Relaxed point defects in SiC (Pnma)

Each is one defect in a periodic cell, named by the atoms that it adds and removes. Nearby atoms may have rearranged, and its site needn't be the most stable one. Unless it was free, the lattice is the bulk crystal's, which may come from another functional.

One interstitial C atom (C81Si80, charge -2), loosely relaxed in r2SCAN:
161
Lattice="0 0 -10.6681 10.2054 0 -5.3341 0 -15.4142 0" pbc="T T T"
Si 9.318 -13.091 -13.781
C 6.106 -10.007 -13.776
Si 9.306 -10.014 -13.779
C 6.648 -6.89 -13.808
Si 8.548 -6.881 -13.816
C 6.648 -3.879 -13.839
Si 8.564 -3.847 -13.811
C 6.651 -0.805 -13.82
Si 8.565 -0.815 -13.822
C 6.108 -13.039 -13.729
Si 6.009 -2.342 -12.97
Si 6.766 -14.581 -12.877
C 8.663 -14.589 -12.886
Si 6.752 -11.533 -12.851
C 8.667 -11.546 -12.884
Si 6.757 -8.51 -12.866
C 8.658 -8.513 -12.877
Si 6.006 -5.385 -12.908
C 9.199 -5.387 -12.899
C 9.221 -2.326 -12.917
C 6.677 -2.403 -11.261
Si 8.566 -2.328 -11.161
C 0.988 -14.585 -11.144
Si 4.226 -14.606 -11.136
C 6.121 -14.58 -11.145
Si 9.318 -14.602 -11.145
Si 4.201 -11.556 -11.099
Si 9.302 -11.558 -11.107
C 1.014 -11.549 -11.108
C 6.115 -11.542 -11.084
C 1.008 -8.517 -11.134
Si 4.206 -8.517 -11.139
C 6.106 -8.521 -11.134
Si 9.308 -8.518 -11.139
C 1.554 -5.388 -11.137
Si 3.458 -5.382 -11.128
C 6.652 -5.403 -11.139
Si 8.551 -5.385 -11.128
C 1.553 -2.311 -11.129
Si 3.453 -2.307 -11.122
Si 6.04 -0.899 -10.383
C 4.143 -0.834 -10.265
Si 1.65 -13.101 -10.219
C 3.558 -13.092 -10.212
Si 6.752 -13.099 -10.197
C 8.654 -13.093 -10.217
Si 1.653 -10.014 -10.221
C 3.555 -10.013 -10.211
Si 6.751 -10.008 -10.208
C 8.656 -10.016 -10.214
Si 0.897 -6.879 -10.211
C 4.096 -6.888 -10.215
Si 5.999 -6.888 -10.209
C 9.202 -6.886 -10.216
C 4.095 -3.857 -10.243
Si 6.016 -3.856 -10.234
C 9.198 -3.856 -10.241
Si 0.905 -3.845 -10.241
Si 0.92 -0.801 -10.173
C 9.237 -0.832 -10.249
C 6.778 -1.153 -8.798
C 1.003 -13.082 -8.452
C 1.001 -10.015 -8.453
C 1.539 -6.889 -8.473
Si 3.441 -6.885 -8.478
C 6.65 -6.909 -8.476
Si 8.548 -6.883 -8.481
C 1.531 -3.861 -8.471
Si 3.437 -3.86 -8.468
C 6.642 -3.921 -8.452
Si 8.54 -3.851 -8.461
C 1.531 -0.784 -8.465
Si 8.54 -0.849 -8.528
Si 4.198 -13.062 -8.426
Si 9.272 -13.116 -8.44
C 6.1 -12.983 -8.434
Si 4.201 -10 -8.44
C 6.102 -9.98 -8.442
Si 9.308 -10.018 -8.446
Si 3.965 -0.688 -8.374
C 5.762 -0.407 -7.922
Si 1.666 -14.621 -7.551
Si 1.647 -11.556 -7.555
C 8.664 -11.548 -7.551
Si 0.895 -5.378 -7.573
C 4.094 -5.407 -7.567
Si 6 -5.411 -7.581
C 9.209 -5.391 -7.567
C 4.086 -2.407 -7.564
Si 0.938 -2.277 -7.594
Si 5.991 -2.294 -7.571
C 9.23 -2.323 -7.569
C 8.562 -14.617 -7.547
C 3.512 -14.497 -7.482
C 3.556 -11.519 -7.547
Si 6.749 -11.499 -7.544
Si 1.653 -8.515 -7.537
C 3.551 -8.508 -7.54
Si 6.761 -8.507 -7.532
C 8.664 -8.517 -7.542
Si 6.655 -14.427 -7.378
C 1.008 -14.581 -5.799
Si 9.281 -14.606 -5.813
Si 4.209 -14.548 -5.771
Si 9.308 -11.552 -5.774
C 1.008 -11.548 -5.774
Si 4.197 -11.538 -5.768
C 6.114 -11.509 -5.76
C 1.003 -8.518 -5.8
Si 4.206 -8.507 -5.804
C 6.108 -8.502 -5.797
Si 9.313 -8.515 -5.806
C 1.548 -5.385 -5.802
Si 3.453 -5.38 -5.8
C 6.653 -5.397 -5.814
Si 8.555 -5.384 -5.802
C 1.562 -2.319 -5.804
Si 3.464 -2.318 -5.823
C 6.681 -2.318 -5.804
Si 8.565 -2.309 -5.808
C 6.098 -14.455 -5.634
Si 1.643 -13.093 -4.883
C 8.661 -13.072 -4.875
Si 1.65 -10.014 -4.888
C 3.552 -10.001 -4.876
Si 6.753 -9.989 -4.879
C 8.658 -10.01 -4.881
Si 0.896 -6.88 -4.877
C 4.097 -6.878 -4.879
Si 5.998 -6.873 -4.876
C 9.201 -6.883 -4.884
C 4.102 -3.854 -4.91
C 9.204 -3.855 -4.918
Si 0.906 -3.841 -4.908
Si 6.019 -3.849 -4.934
Si 0.916 -0.814 -4.893
C 4.11 -0.808 -4.906
Si 6.017 -0.78 -4.915
C 9.202 -0.817 -4.893
C 3.541 -13.053 -4.85
Si 6.762 -13.011 -4.806
Si 3.464 -0.813 -3.162
C 0.982 -13.096 -3.11
Si 4.205 -13.076 -3.095
C 1.004 -10.019 -3.118
Si 4.201 -10.011 -3.107
C 1.546 -6.889 -3.139
Si 3.447 -6.879 -3.146
C 1.548 -3.854 -3.129
Si 3.459 -3.849 -3.138
C 1.558 -0.813 -3.143
Si 1.66 -14.599 -2.202
C 3.564 -14.589 -2.213
Si 1.641 -11.56 -2.217
C 3.557 -11.542 -2.208
Si 1.657 -8.517 -2.203
C 3.556 -8.511 -2.208
Si 0.902 -5.383 -2.236
C 4.102 -5.387 -2.231
Si 0.91 -2.313 -2.228
C 4.102 -2.324 -2.246

One interstitial C atom (C81Si80, charge +1, atomic moments summing to 0.6 μB), loosely relaxed in r2SCAN:
161
Lattice="0 0 -10.6681 10.2054 0 -5.3341 0 -15.4142 0" pbc="T T T"
C 6.102 -13.104 -13.781
Si 9.301 -13.099 -13.778
C 6.087 -10.043 -13.762
Si 9.287 -10.035 -13.77
C 6.649 -6.887 -13.774
Si 8.55 -6.892 -13.803
C 6.659 -3.811 -13.836
Si 8.576 -3.819 -13.834
C 6.662 -0.807 -13.806
Si 8.561 -0.805 -13.813
C 9.287 -5.36 -12.981
Si 6.038 -5.337 -12.956
Si 6.761 -14.598 -12.864
C 8.663 -14.595 -12.872
Si 6.736 -11.58 -12.87
C 8.65 -11.567 -12.881
C 8.631 -8.528 -12.875
Si 6.022 -2.295 -12.9
C 9.22 -2.309 -12.894
Si 6.727 -8.54 -12.835
C 6.9 -5.109 -11.298
Si 8.735 -5.12 -11.271
C 1.006 -14.597 -11.131
Si 4.207 -14.602 -11.136
C 6.107 -14.607 -11.132
Si 9.319 -14.581 -11.138
C 0.998 -11.567 -11.105
Si 4.188 -11.586 -11.101
C 6.101 -11.628 -11.094
Si 9.293 -11.566 -11.109
C 6.008 -8.722 -11.121
Si 4.149 -8.587 -11.147
C 1.001 -8.532 -11.125
Si 9.241 -8.53 -11.144
C 1.584 -5.399 -11.125
Si 3.505 -5.402 -11.112
C 1.57 -2.314 -11.128
Si 3.473 -2.313 -11.12
C 6.673 -2.273 -11.126
Si 8.572 -2.257 -11.122
C 7.342 -6.405 -10.747
C 8.826 -6.841 -10.302
Si 1.646 -13.104 -10.216
C 3.545 -13.112 -10.208
Si 6.752 -13.134 -10.211
C 8.655 -13.097 -10.21
C 3.516 -10.057 -10.196
Si 6.728 -10.124 -10.196
Si 1.628 -10.038 -10.206
C 8.632 -10.033 -10.206
Si 0.901 -6.894 -10.21
C 4.147 -6.923 -10.202
C 4.136 -3.858 -10.236
Si 0.929 -3.847 -10.243
Si 6.051 -3.801 -10.231
C 9.282 -3.762 -10.203
Si 0.908 -0.814 -10.205
C 4.107 -0.82 -10.205
Si 6.004 -0.802 -10.202
C 9.22 -0.787 -10.207
Si 5.977 -7.254 -10.005
C 1.565 -6.893 -8.477
Si 3.455 -6.9 -8.461
C 6.664 -3.879 -8.452
C 1.577 -3.833 -8.468
Si 3.483 -3.842 -8.461
C 1.555 -0.808 -8.467
Si 3.456 -0.814 -8.473
C 6.662 -0.821 -8.471
Si 8.561 -0.81 -8.477
C 0.998 -13.093 -8.449
Si 4.199 -13.109 -8.442
C 6.102 -13.118 -8.443
Si 9.304 -13.105 -8.443
C 6.09 -10.059 -8.42
C 0.982 -10.02 -8.434
Si 4.181 -10.044 -8.429
Si 9.292 -10.046 -8.438
Si 8.486 -6.904 -8.404
Si 8.576 -3.847 -8.447
C 6.589 -6.98 -8.298
Si 0.954 -5.37 -7.612
C 4.093 -5.385 -7.552
C 9.202 -5.393 -7.555
Si 0.92 -2.304 -7.565
C 4.12 -2.316 -7.559
Si 6.019 -2.314 -7.568
C 9.218 -2.312 -7.561
Si 1.661 -14.591 -7.533
C 3.559 -14.603 -7.535
Si 6.762 -14.609 -7.526
C 8.663 -14.602 -7.538
Si 1.638 -11.563 -7.547
C 3.549 -11.574 -7.545
Si 6.74 -11.593 -7.534
C 8.654 -11.575 -7.548
C 8.66 -8.554 -7.522
Si 1.632 -8.515 -7.528
C 3.54 -8.532 -7.519
Si 5.989 -5.404 -7.534
Si 6.759 -8.598 -7.441
C 1.012 -14.581 -5.799
Si 4.209 -14.597 -5.799
C 6.109 -14.6 -5.795
Si 9.313 -14.598 -5.802
Si 4.19 -11.568 -5.77
C 6.104 -11.575 -5.759
Si 9.294 -11.572 -5.772
C 0.999 -11.549 -5.771
C 0.936 -8.484 -5.773
Si 4.202 -8.537 -5.786
Si 9.308 -8.539 -5.784
C 1.538 -5.36 -5.806
Si 3.465 -5.384 -5.782
C 6.651 -5.388 -5.773
Si 8.555 -5.388 -5.777
C 1.579 -2.292 -5.798
Si 3.473 -2.301 -5.79
C 6.665 -2.309 -5.808
Si 8.568 -2.304 -5.799
C 6.097 -8.557 -5.732
Si 1.652 -13.091 -4.881
C 3.551 -13.099 -4.875
Si 6.752 -13.11 -4.878
C 8.653 -13.103 -4.877
Si 1.627 -10.017 -4.874
C 3.529 -10.027 -4.877
C 8.649 -10.038 -4.87
Si 0.959 -6.859 -4.9
C 4.09 -6.89 -4.873
Si 6.001 -6.898 -4.851
C 9.203 -6.893 -4.873
Si 0.96 -3.799 -4.877
C 4.096 -3.848 -4.897
Si 6.011 -3.832 -4.917
C 9.219 -3.842 -4.925
Si 0.914 -0.795 -4.871
C 4.112 -0.816 -4.871
Si 6.01 -0.813 -4.873
C 9.212 -0.818 -4.878
Si 6.745 -10.052 -4.849
C 1.001 -13.098 -3.114
Si 4.201 -13.102 -3.108
C 0.985 -10.033 -3.112
Si 4.185 -10.034 -3.108
C 1.499 -6.89 -3.145
Si 3.446 -6.89 -3.138
C 1.568 -3.851 -3.105
Si 3.477 -3.844 -3.109
C 1.558 -0.814 -3.133
Si 3.459 -0.814 -3.138
Si 1.661 -14.597 -2.197
C 3.56 -14.6 -2.204
Si 1.64 -11.569 -2.212
C 3.552 -11.566 -2.213
Si 1.625 -8.534 -2.202
C 3.521 -8.523 -2.216
Si 0.905 -5.381 -2.218
C 4.128 -5.389 -2.22
Si 0.916 -2.307 -2.223
C 4.121 -2.313 -2.219

One interstitial C atom (C81Si80, charge +3, atomic moments summing to 0.5 μB), loosely relaxed in r2SCAN:
161
Lattice="0 0 -10.6681 10.2054 0 -5.3341 0 -15.4142 0" pbc="T T T"
C 6.103 -13.1 -13.793
Si 9.305 -13.098 -13.788
C 6.093 -10.027 -13.822
Si 9.284 -10.032 -13.781
C 6.606 -6.92 -13.807
Si 8.546 -6.901 -13.809
Si 8.557 -3.829 -13.777
C 6.651 -0.823 -13.784
Si 8.552 -0.805 -13.803
C 6.642 -3.881 -13.729
Si 6.761 -14.597 -12.863
C 8.661 -14.592 -12.876
Si 6.746 -11.575 -12.903
C 8.654 -11.558 -12.899
Si 6.731 -8.56 -12.88
C 8.639 -8.513 -12.862
Si 6.018 -5.435 -12.877
C 9.204 -5.385 -12.905
Si 6.004 -2.306 -12.868
C 9.204 -2.311 -12.878
Si 4.104 -8.607 -11.165
C 6.005 -8.586 -11.176
C 1.003 -14.595 -11.131
Si 4.209 -14.604 -11.138
C 6.111 -14.606 -11.127
Si 9.311 -14.587 -11.141
C 1.003 -11.563 -11.114
Si 4.198 -11.589 -11.121
C 6.11 -11.571 -11.123
Si 9.297 -11.563 -11.127
C 1.015 -8.524 -11.113
Si 9.276 -8.493 -11.119
C 1.541 -5.364 -11.091
Si 3.412 -5.368 -11.095
Si 8.686 -5.299 -11.148
C 1.548 -2.312 -11.111
Si 3.45 -2.304 -11.11
C 6.659 -2.334 -11.104
Si 8.561 -2.283 -11.111
C 6.729 -5.454 -10.931
Si 5.748 -7.041 -10.263
C 3.947 -6.937 -10.253
Si 1.651 -13.105 -10.221
C 3.552 -13.106 -10.223
Si 6.758 -13.107 -10.226
C 8.658 -13.087 -10.221
C 3.526 -10.064 -10.213
Si 1.632 -10.05 -10.207
Si 6.744 -10.046 -10.237
C 8.656 -10.012 -10.228
Si 0.888 -6.885 -10.195
C 8.819 -6.895 -10.156
C 4.098 -3.861 -10.221
Si 0.885 -3.822 -10.206
Si 6.003 -3.82 -10.161
C 9.224 -3.822 -10.21
Si 0.896 -0.802 -10.193
C 4.101 -0.822 -10.202
Si 5.999 -0.814 -10.186
C 9.201 -0.802 -10.202
C 7.481 -6.414 -9.756
C 6.576 -6.818 -8.614
C 1.003 -13.092 -8.454
Si 4.206 -13.101 -8.457
C 6.107 -13.082 -8.459
Si 9.307 -13.101 -8.453
Si 9.314 -10.055 -8.46
Si 4.211 -10.028 -8.456
C 6.132 -9.981 -8.461
C 1.516 -6.888 -8.452
Si 3.402 -6.893 -8.467
C 1.546 -0.81 -8.458
Si 3.447 -0.806 -8.469
Si 8.549 -0.804 -8.467
C 0.978 -10.025 -8.446
Si 9.447 -6.961 -8.393
C 1.536 -3.841 -8.439
Si 3.446 -3.828 -8.448
C 6.653 -3.825 -8.412
Si 8.562 -3.842 -8.436
C 6.647 -0.807 -8.45
Si 1.647 -11.567 -7.56
C 3.565 -11.557 -7.569
Si 6.756 -11.552 -7.565
C 8.665 -11.556 -7.561
Si 1.628 -8.533 -7.553
C 3.533 -8.525 -7.562
C 8.757 -8.485 -7.566
Si 6.856 -8.441 -7.624
Si 0.901 -5.376 -7.573
C 4.093 -5.389 -7.571
Si 5.981 -5.346 -7.577
Si 1.658 -14.589 -7.531
C 3.56 -14.593 -7.543
Si 6.761 -14.583 -7.529
C 8.661 -14.591 -7.541
C 9.251 -5.346 -7.518
Si 0.901 -2.294 -7.546
C 4.1 -2.313 -7.545
Si 6.002 -2.287 -7.529
C 9.206 -2.312 -7.545
Si 4.204 -8.561 -5.852
C 6.105 -8.476 -5.867
C 1.005 -14.588 -5.798
Si 4.208 -14.592 -5.806
C 6.108 -14.592 -5.795
Si 9.308 -14.593 -5.804
C 1.006 -11.553 -5.785
Si 4.202 -11.577 -5.798
C 6.111 -11.551 -5.794
Si 9.299 -11.57 -5.784
C 0.998 -8.468 -5.773
Si 9.321 -8.54 -5.784
C 6.619 -5.396 -5.795
Si 8.551 -5.393 -5.772
C 1.562 -5.339 -5.802
Si 3.47 -5.304 -5.822
C 1.556 -2.303 -5.779
Si 3.456 -2.284 -5.778
C 6.653 -2.315 -5.76
Si 8.552 -2.3 -5.775
Si 1.652 -13.098 -4.889
C 3.553 -13.092 -4.889
Si 6.757 -13.096 -4.892
C 8.655 -13.092 -4.886
Si 1.647 -10.044 -4.893
C 3.552 -10.028 -4.91
Si 6.748 -10.021 -4.923
C 8.645 -10.019 -4.892
Si 1.589 -6.948 -4.937
C 3.852 -6.928 -4.889
Si 6.019 -6.902 -4.894
C 9.188 -6.898 -4.874
C 9.175 -3.851 -4.884
Si 0.924 -3.814 -4.875
C 4.108 -3.838 -4.882
Si 6.011 -3.842 -4.873
Si 0.898 -0.796 -4.86
C 4.103 -0.807 -4.866
Si 6.002 -0.802 -4.852
C 9.201 -0.812 -4.869
C 1.003 -13.098 -3.121
Si 4.205 -13.107 -3.122
Si 4.198 -10.056 -3.148
C 1.006 -10.043 -3.128
C 1.286 -6.929 -3.095
Si 3.518 -6.921 -3.062
C 1.575 -3.828 -3.108
Si 3.476 -3.822 -3.11
C 1.549 -0.808 -3.126
Si 3.45 -0.805 -3.135
Si 1.658 -14.593 -2.194
C 3.559 -14.596 -2.206
Si 1.648 -11.583 -2.22
C 3.56 -11.563 -2.231
Si 1.634 -8.583 -2.178
C 3.512 -8.548 -2.24
C 4.092 -5.397 -2.19
Si 0.928 -5.267 -2.158
Si 0.902 -2.282 -2.209
C 4.107 -2.314 -2.207

One interstitial C atom (C81Si80, charge -1, atomic moments summing to 0.5 μB), loosely relaxed in r2SCAN:
161
Lattice="0 0 -10.6681 10.2054 0 -5.3341 0 -15.4142 0" pbc="T T T"
Si 9.312 -13.087 -13.78
C 6.105 -10.011 -13.776
Si 9.306 -10.013 -13.779
C 6.653 -6.891 -13.81
Si 8.553 -6.883 -13.815
C 6.654 -3.872 -13.839
Si 8.571 -3.846 -13.807
C 6.654 -0.811 -13.815
Si 8.564 -0.812 -13.819
C 6.105 -13.052 -13.729
Si 6.008 -2.344 -12.963
Si 6.766 -14.587 -12.865
C 8.663 -14.59 -12.882
Si 6.751 -11.536 -12.855
C 8.664 -11.547 -12.884
Si 6.759 -8.514 -12.867
C 8.66 -8.513 -12.876
Si 6.009 -5.39 -12.915
C 9.206 -5.384 -12.901
C 9.229 -2.316 -12.914
C 6.677 -2.403 -11.246
Si 8.571 -2.328 -11.157
C 0.988 -14.585 -11.142
Si 4.223 -14.606 -11.132
C 6.13 -14.606 -11.118
Si 9.311 -14.597 -11.14
Si 4.198 -11.554 -11.099
Si 9.301 -11.554 -11.107
C 1.012 -11.549 -11.107
C 6.112 -11.547 -11.088
C 1.01 -8.517 -11.134
Si 4.206 -8.519 -11.14
C 6.106 -8.525 -11.137
Si 9.31 -8.518 -11.139
C 1.556 -5.386 -11.133
Si 3.458 -5.388 -11.129
C 6.657 -5.412 -11.149
Si 8.559 -5.391 -11.133
C 1.55 -2.315 -11.133
Si 3.447 -2.316 -11.13
Si 6.01 -0.927 -10.359
Si 6.018 -3.88 -10.256
C 4.125 -0.842 -10.269
Si 1.647 -13.096 -10.219
C 3.557 -13.094 -10.209
Si 6.751 -13.093 -10.196
C 8.652 -13.091 -10.215
Si 1.652 -10.014 -10.219
C 3.554 -10.013 -10.21
Si 6.751 -10.01 -10.209
C 8.655 -10.015 -10.213
Si 0.9 -6.881 -10.21
C 4.1 -6.888 -10.215
Si 6.003 -6.897 -10.214
C 9.206 -6.885 -10.216
C 4.101 -3.858 -10.246
C 9.205 -3.857 -10.246
Si 0.908 -3.845 -10.24
Si 0.932 -0.803 -10.177
C 9.215 -0.826 -10.234
C 6.719 -1.172 -8.711
C 0.996 -13.078 -8.453
C 1 -10.012 -8.452
C 1.543 -6.884 -8.472
Si 3.443 -6.883 -8.481
C 6.657 -6.917 -8.481
Si 8.556 -6.89 -8.48
C 6.666 -3.969 -8.479
C 1.544 -3.852 -8.467
Si 3.45 -3.853 -8.469
Si 8.568 -3.87 -8.467
C 1.598 -0.789 -8.469
Si 8.532 -0.848 -8.509
Si 9.276 -13.106 -8.442
Si 4.188 -13.044 -8.423
C 6.093 -12.951 -8.435
Si 4.199 -9.993 -8.44
C 6.101 -9.974 -8.445
Si 9.31 -10.017 -8.446
Si 3.861 -0.686 -8.395
C 5.743 -0.268 -8.091
Si 1.642 -11.55 -7.553
Si 0.903 -5.377 -7.571
C 4.102 -5.399 -7.569
Si 6.005 -5.44 -7.579
C 9.218 -5.396 -7.563
Si 6.01 -2.453 -7.6
C 4.123 -2.382 -7.557
Si 0.947 -2.275 -7.592
C 9.221 -2.328 -7.572
Si 1.66 -14.602 -7.543
C 8.558 -14.613 -7.547
C 3.503 -14.482 -7.479
C 3.55 -11.51 -7.544
Si 6.749 -11.48 -7.54
C 8.662 -11.546 -7.55
Si 1.653 -8.513 -7.536
C 3.552 -8.502 -7.539
Si 6.766 -8.509 -7.532
C 8.668 -8.519 -7.54
Si 6.673 -14.365 -7.38
C 0.999 -14.582 -5.796
Si 9.286 -14.603 -5.809
Si 4.194 -14.539 -5.768
C 1.005 -11.548 -5.773
Si 4.193 -11.534 -5.766
C 6.111 -11.515 -5.756
Si 9.306 -11.549 -5.773
C 1.004 -8.517 -5.8
Si 4.207 -8.506 -5.804
C 6.109 -8.505 -5.798
Si 9.316 -8.516 -5.804
C 1.554 -5.384 -5.801
Si 3.456 -5.383 -5.8
C 6.656 -5.395 -5.814
Si 8.56 -5.388 -5.799
C 1.564 -2.313 -5.803
Si 3.466 -2.312 -5.811
C 6.667 -2.302 -5.829
Si 8.569 -2.308 -5.805
C 6.09 -14.478 -5.653
Si 1.639 -13.089 -4.882
C 8.656 -13.077 -4.877
Si 1.651 -10.012 -4.888
C 3.552 -10 -4.875
Si 6.753 -9.992 -4.875
C 8.657 -10.011 -4.879
Si 0.901 -6.881 -4.877
C 4.102 -6.876 -4.879
Si 6.002 -6.878 -4.875
C 9.204 -6.883 -4.882
C 4.101 -3.851 -4.91
Si 6.015 -3.85 -4.931
C 9.201 -3.853 -4.916
Si 0.913 -3.843 -4.91
Si 0.907 -0.81 -4.887
C 4.106 -0.802 -4.899
Si 6.007 -0.783 -4.895
C 9.211 -0.817 -4.885
C 3.537 -13.051 -4.846
Si 6.758 -13.023 -4.809
Si 3.457 -0.811 -3.155
C 0.982 -13.094 -3.108
Si 4.201 -13.074 -3.091
C 1.004 -10.018 -3.118
Si 4.201 -10.011 -3.107
C 1.551 -6.888 -3.139
Si 3.45 -6.881 -3.146
C 1.549 -3.853 -3.129
Si 3.461 -3.851 -3.137
C 1.552 -0.81 -3.141
Si 1.659 -14.594 -2.2
C 3.563 -14.589 -2.209
Si 1.641 -11.556 -2.215
C 3.556 -11.542 -2.207
Si 1.659 -8.517 -2.202
C 3.558 -8.511 -2.208
Si 0.91 -5.387 -2.234
C 4.106 -5.385 -2.231
Si 0.909 -2.314 -2.232
C 4.102 -2.323 -2.245

One interstitial Si atom (C80Si81, charge +4), loosely relaxed in r2SCAN:
161
Lattice="0 0 -10.6681 10.2054 0 -5.3341 0 -15.4142 0" pbc="T T T"
C 6.122 -13.106 -13.797
Si 9.326 -13.108 -13.794
Si 9.324 -10.057 -13.814
C 6.116 -10.047 -13.808
C 6.641 -6.909 -13.782
Si 8.548 -6.9 -13.813
C 6.632 -3.867 -13.757
Si 8.546 -3.829 -13.784
C 6.664 -0.819 -13.805
Si 8.566 -0.803 -13.815
Si 6.775 -14.596 -12.872
C 8.675 -14.6 -12.879
Si 6.772 -11.586 -12.904
C 8.682 -11.568 -12.902
Si 6.79 -8.578 -12.921
C 8.689 -8.536 -12.905
Si 5.96 -5.412 -12.91
C 9.175 -5.378 -12.892
Si 6.011 -2.297 -12.912
C 9.213 -2.316 -12.892
Si 4.218 -14.594 -11.152
Si 9.355 -8.62 -11.191
Si 3.322 -5.406 -11.201
C 1.025 -14.6 -11.134
C 6.119 -14.596 -11.137
Si 9.332 -14.594 -11.145
C 1.034 -11.561 -11.114
Si 4.218 -11.567 -11.127
C 6.13 -11.579 -11.129
Si 9.329 -11.593 -11.129
C 1.002 -8.521 -11.13
Si 4.292 -8.486 -11.119
C 6.213 -8.538 -11.145
C 1.485 -5.376 -11.131
C 6.61 -5.402 -11.075
Si 8.61 -5.296 -11.143
C 1.576 -2.335 -11.115
Si 3.466 -2.293 -11.146
C 6.691 -2.268 -11.147
Si 8.597 -2.268 -11.13
Si 7.056 -7.134 -10.351
Si 1.671 -13.103 -10.224
C 3.571 -13.098 -10.224
Si 6.775 -13.109 -10.227
C 8.674 -13.103 -10.224
Si 6.786 -10.093 -10.228
Si 1.678 -10.028 -10.235
C 3.597 -9.999 -10.239
C 8.684 -10.047 -10.224
Si 0.874 -6.903 -10.203
C 3.942 -6.879 -10.211
C 8.976 -6.948 -10.249
C 4.165 -3.974 -10.185
Si 0.884 -3.835 -10.222
C 9.208 -3.832 -10.219
Si 6.094 -3.696 -10.223
Si 0.915 -0.806 -10.2
C 4.124 -0.843 -10.211
Si 6.02 -0.776 -10.193
C 9.222 -0.809 -10.202
Si 5.238 -5.795 -9.622
C 1.02 -13.105 -8.458
Si 4.223 -13.104 -8.458
C 6.124 -13.1 -8.462
Si 9.326 -13.1 -8.458
C 1.016 -10.047 -8.467
Si 4.209 -10.045 -8.465
C 6.115 -10.034 -8.47
Si 9.326 -10.041 -8.454
C 6.607 -6.854 -8.52
C 1.561 -0.82 -8.466
Si 3.455 -0.806 -8.478
C 6.666 -0.817 -8.462
Si 8.572 -0.799 -8.469
Si 3.323 -6.957 -8.444
C 1.475 -6.909 -8.438
Si 8.626 -6.875 -8.381
C 1.536 -3.864 -8.448
Si 3.426 -3.821 -8.421
C 6.666 -3.84 -8.438
Si 8.597 -3.82 -8.437
C 3.577 -14.602 -7.551
Si 1.668 -11.582 -7.562
C 3.578 -11.567 -7.568
Si 6.769 -11.578 -7.557
C 8.681 -11.558 -7.565
C 8.639 -8.507 -7.553
Si 0.874 -5.389 -7.563
C 4.137 -5.411 -7.628
Si 0.907 -2.3 -7.56
C 4.105 -2.319 -7.555
Si 1.673 -14.596 -7.535
Si 6.779 -14.587 -7.529
C 8.678 -14.593 -7.545
Si 1.628 -8.57 -7.54
Si 6.732 -8.558 -7.538
C 3.537 -8.547 -7.546
C 9.202 -5.362 -7.542
Si 5.998 -2.273 -7.535
C 9.217 -2.309 -7.542
Si 6.074 -5.332 -7.445
C 1.026 -14.602 -5.8
Si 4.221 -14.597 -5.812
C 6.122 -14.602 -5.802
Si 9.329 -14.594 -5.81
C 1.03 -11.568 -5.783
Si 4.215 -11.576 -5.789
C 6.125 -11.572 -5.79
Si 9.325 -11.571 -5.79
Si 4.2 -8.551 -5.811
C 1.008 -8.542 -5.79
C 6.102 -8.526 -5.808
Si 9.306 -8.536 -5.797
C 1.526 -5.406 -5.796
Si 3.458 -5.41 -5.774
C 1.556 -2.321 -5.793
Si 3.453 -2.301 -5.785
C 6.658 -2.324 -5.78
Si 8.561 -2.296 -5.777
C 6.673 -5.394 -5.737
Si 8.578 -5.379 -5.75
Si 1.674 -13.108 -4.89
C 3.572 -13.102 -4.89
Si 6.775 -13.107 -4.894
C 8.676 -13.098 -4.892
Si 1.671 -10.058 -4.875
Si 6.763 -10.05 -4.908
C 3.563 -10.032 -4.883
C 8.661 -10.032 -4.902
Si 0.97 -6.941 -4.892
C 4.09 -6.904 -4.889
Si 5.995 -6.917 -4.856
C 9.189 -6.891 -4.877
C 4.09 -3.865 -4.917
Si 0.926 -3.834 -4.893
Si 6.003 -3.836 -4.872
C 9.19 -3.841 -4.882
Si 0.916 -0.806 -4.865
C 4.111 -0.824 -4.877
Si 6.01 -0.804 -4.868
C 9.22 -0.817 -4.878
Si 3.44 -6.913 -3.154
C 1.02 -13.099 -3.124
Si 4.222 -13.102 -3.124
C 1.02 -10.027 -3.112
Si 4.215 -10.035 -3.115
C 1.498 -6.913 -3.137
C 1.542 -3.856 -3.121
Si 3.448 -3.847 -3.136
C 1.561 -0.821 -3.128
Si 3.457 -0.806 -3.145
Si 1.671 -14.594 -2.201
C 3.574 -14.601 -2.216
Si 1.667 -11.576 -2.22
C 3.578 -11.563 -2.231
Si 1.674 -8.548 -2.181
C 3.592 -8.506 -2.19
Si 0.893 -5.377 -2.24
C 4.062 -5.399 -2.237
Si 0.918 -2.306 -2.224
C 4.114 -2.334 -2.226
